Relaxed crystal structures

NpRh3 (Pm-3m), relaxed in r2SCAN:
{"group": "Pm-3m", "cell": {"a": 4.02}, "sites": [["Np", "1a", 0, 0, 0], ["Rh", "3c", 0, 0.5, 0.5]]}

RhB (P63/mmc), relaxed in r2SCAN:
{"group": "P6_3/mmc", "cell": {"a": 3.361, "c": 4.129}, "sites": [["Rh", "2c", "1/3", "2/3", 0.25], ["B", "2a", 0, 0, 0]]}

MoRh (Pmma), relaxed in r2SCAN:
{"group": "Pmma", "cell": {"a": 4.406, "b": 2.734, "c": 4.807}, "sites": [["Mo", "2f", 0.25, 0.5, 0.8291], ["Rh", "2e", 0.25, 0, 0.3262]]}

Tc2Rh (Cmcm), relaxed in r2SCAN:
{"group": "Cmcm", "cell": {"a": 8.23, "b": 4.752, "c": 4.282}, "sites": [["Rh", "4c", 0, 0.3348, 0.25], ["Tc", "8g", 0.331, 0.3347, 0.25]]}

Os2Rh (Cmcm), relaxed in r2SCAN:
{"group": "Cmcm", "cell": {"a": 8.144, "b": 4.717, "c": 4.33}, "sites": [["Rh", "4c", 0, 0.3332, 0.25], ["Os", "8g", 0.333, 0.3347, 0.25]]}

TaRh3 (Pm-3m), relaxed in r2SCAN:
{"group": "Pm-3m", "cell": {"a": 3.864}, "sites": [["Ta", "1a", 0, 0, 0], ["Rh", "3c", 0, 0.5, 0.5]]}

Os2Rh (Cmcm), relaxed in PBE:
{"group": "Cmcm", "cell": {"a": 8.199, "b": 4.747, "c": 4.358}, "sites": [["Rh", "4c", 0, 0.3328, 0.25], ["Os", "8g", 0.3328, 0.3347, 0.25]]}

VRh3 (Pm-3m), relaxed in r2SCAN:
{"group": "Pm-3m", "cell": {"a": 3.774}, "sites": [["V", "1a", 0, 0, 0], ["Rh", "3c", 0, 0.5, 0.5]]}

VOs3Rh2 (P-62m), relaxed in r2SCAN:
{"group": "P-62m", "cell": {"a": 4.709, "c": 4.285}, "sites": [["V", "1a", 0, 0, 0], ["Rh", "2c", "1/3", "2/3", 0], ["Os", "3g", 0.3356, 0, 0.5]]}

RhIr2 (I4/mmm), relaxed in PBE:
{"group": "I4/mmm", "cell": {"a": 2.727, "c": 11.576}, "sites": [["Rh", "2a", 0, 0, 0], ["Ir", "4e", 0, 0, 0.3318]]}

Ru2Rh (Cmcm), relaxed in PBE:
{"group": "Cmcm", "cell": {"a": 8.167, "b": 4.715, "c": 4.312}, "sites": [["Rh", "4c", 0, 0.3314, 0.25], ["Ru", "8g", 0.3323, 0.3341, 0.25]]}

Os2Rh (P63/mmc), relaxed in r2SCAN:
{"group": "P6_3/mmc", "cell": {"a": 2.727, "c": 12.978}, "sites": [["Rh", "2c", "1/3", "2/3", 0.25], ["Os", "4f", "1/3", "2/3", 0.5807]]}
